Relaxed structures from a DFT study of a free-standing (001) film of 3 cation layers cut from θ (C2/m) Al2O3; indexed on a 11.8 × 2.9 × 5.6 Å cell, bare

They can include metastable forms, forms that only their symmetry keeps from distorting, and reference structures, such as a clean host or a free molecule. Many lattices were held, and may come from another functional. Learned potentials proposed many of the starting structures, and made any amorphous part.

A film (6 Al and 9 O atoms), relaxed in r2SCAN+rVV10:
15
Lattice="2.9037 0 0 1.4518 5.8857 0 0 0 21" pbc="T T F"
O 2.676 3.071 7.01
O 0.578 0.314 7.223
Al 2.058 1.292 7.424
Al 1.282 3.736 7.977
O 1.464 2.162 8.94
O 2.915 4.202 9.292
O 2.881 0.517 10.221
Al 2.9 2.351 10.227
Al 2.881 5.53 10.432
O 1.443 2.545 11.396
O 2.882 5.161 12.13
Al 1.43 5.207 13.142
Al 1.435 2.212 13.202
O 2.886 1.142 13.498
O 1.429 3.733 13.99
